Relaxed surfaces of Sb2Te3 (R-3m)

Miller indices refer to the conventional cell with roughly a = 4.2 Å, c = 29.6 Å. A slab's termination, or an adsorbate's site, needn't be the most stable one. Unless it was free, the lattice is the bulk crystal's, which may come from another functional.

A (0001) slab (2 Sb and 3 Te atoms), relaxed in RPBE:
5
Lattice="4.2015 0 0 -2.1007 3.6386 0 0 0 21.6941" pbc="T T F"
Te 0 0 6.997
Sb 2.101 1.213 8.767
Te 0 2.426 10.847
Sb 0 0 12.927
Te 2.101 1.213 14.697

A (0001) slab with H added as an adsorbate (1 H, 6 Sb and 9 Te atoms, net moment 0.9 μB), relaxed in RPBE with the first 9 atoms held:
16
Lattice="0 7.2772 0 -6.3022 3.6386 0 0 0 21.6941" pbc="T T F"
Te 0 0 5.747
Te -2.101 3.639 5.747
Te -4.201 7.277 5.747
Sb -2.101 1.213 7.517
Sb -4.201 4.851 7.517
Sb 0 4.851 7.517
Te -4.201 2.426 9.597
Te 0 2.426 9.597
Te -2.101 6.064 9.597
Sb -2.081 3.629 11.627
Sb -4.229 7.305 11.713
Sb -0.042 7.284 11.698
Te -2.153 1.245 13.424
Te -0.058 4.881 13.424
Te -4.421 4.975 13.754
H -5.714 5.722 14.608

A (0001) slab (6 Sb and 9 Te atoms), relaxed in RPBE with the first 9 atoms held:
15
Lattice="0 7.2772 0 -6.3022 3.6386 0 0 0 21.6941" pbc="T T F"
Te 0 0 5.747
Te -2.101 3.639 5.747
Te -4.201 7.277 5.747
Sb -2.101 1.213 7.517
Sb -4.201 4.851 7.517
Sb 0 4.851 7.517
Te -4.201 2.426 9.597
Te 0 2.426 9.597
Te -2.101 6.064 9.597
Sb 0 0 11.68
Sb -2.101 3.639 11.68
Sb -4.202 7.277 11.68
Te -2.098 1.211 13.449
Te -4.204 4.85 13.449
Te 0 4.855 13.449
